Relaxed surfaces of Zn2V2O7 (C2/c)

Miller indices refer to the conventional cell with roughly a = 7.5 Å, b = 8.3 Å, c = 10.1 Å, beta = 111.6°. A slab's termination, or an adsorbate's site, needn't be the most stable one. Unless it was free, the lattice is the bulk crystal's, which may come from another functional.

A (11-1) slab with H2O added as an adsorbate (H2O29V8Zn8), relaxed in r2SCAN with the first 28 atoms held:
47
Lattice="5.5693 0 0 2.5142 9.7929 0 0 0 24.2988" pbc="T T F"
O 5.988 7.119 6.112
O 3.358 9.678 6.121
O 4.646 2.166 6.295
O 2.357 5.027 6.496
Zn 4.624 8.36 6.496
Zn 3.817 3.802 6.921
V 5.55 0.994 7.12
V 6.639 5.921 7.147
O 5.363 4.893 7.669
O 1.257 1.881 8.004
O 4.594 0.217 8.265
O 4.242 7.93 8.33
O 7.275 6.733 8.578
O 3.522 3.265 8.829
V 2.09 2.505 9.403
V 3.165 7.314 9.423
Zn 4.939 4.409 9.704
O 1.097 3.636 10.118
Zn 4.174 0.009 10.172
O 3.936 6.014 10.222
O 2.503 1.204 10.451
O 2.75 8.538 10.538
O 5.333 1.255 11.26
O 5.581 8.589 11.348
O 4.147 3.779 11.576
Zn 3.91 9.784 11.627
O 6.987 6.157 11.681
Zn 3.145 5.383 12.095
V 4.887 2.462 12.394
V 6.003 7.295 12.395
O 4.57 6.548 12.96
O 6.336 3.05 13.23
O 3.826 1.828 13.508
O 3.577 9.555 13.512
O 6.845 7.932 13.806
O 2.707 4.951 14.09
V 1.427 3.918 14.634
V 2.596 8.787 14.636
Zn 4.254 5.975 14.862
Zn 3.333 1.28 15.297
O 5.724 4.815 15.31
O 3.545 7.659 15.528
O 4.933 0.16 15.637
O 2.093 2.786 15.679
H 4.546 9.022 16.352
O 2.189 0.178 16.544
H 1.303 0.569 16.606

A (11-1) slab with H2O added as an adsorbate (H2O29V8Zn8), relaxed in r2SCAN with the first 28 atoms held:
47
Lattice="5.5693 0 0 2.5142 9.7929 0 0 0 24.2988" pbc="T T F"
O 5.988 7.119 6.112
O 3.358 9.678 6.121
O 4.646 2.166 6.295
O 2.357 5.027 6.496
Zn 4.624 8.36 6.496
Zn 3.817 3.802 6.921
V 5.55 0.994 7.12
V 6.639 5.921 7.147
O 5.363 4.893 7.669
O 1.257 1.881 8.004
O 4.594 0.217 8.265
O 4.242 7.93 8.33
O 7.275 6.733 8.578
O 3.522 3.265 8.829
V 2.09 2.505 9.403
V 3.165 7.314 9.423
Zn 4.939 4.409 9.704
O 1.097 3.636 10.118
Zn 4.174 0.009 10.172
O 3.936 6.014 10.222
O 2.503 1.204 10.451
O 2.75 8.538 10.538
O 5.333 1.255 11.26
O 5.581 8.589 11.348
O 4.147 3.779 11.576
Zn 3.91 9.784 11.627
O 6.987 6.157 11.681
Zn 3.145 5.383 12.095
V 4.949 2.496 12.373
V 5.996 7.291 12.397
O 4.56 6.523 12.954
O 0.865 3.118 13.154
O 3.467 9.553 13.511
O 3.941 1.928 13.552
O 6.81 7.877 13.816
O 2.757 4.906 14.153
V 1.466 3.89 14.614
V 2.545 8.772 14.678
Zn 4.31 6.037 14.862
O 5.721 4.765 15.319
Zn 3.693 1.635 15.453
O 3.466 7.616 15.52
O 4.786 0.067 15.697
O 2.035 2.684 15.651
H 5.08 3.566 16.4
O 4.802 2.701 16.788
H 5.632 2.217 16.898
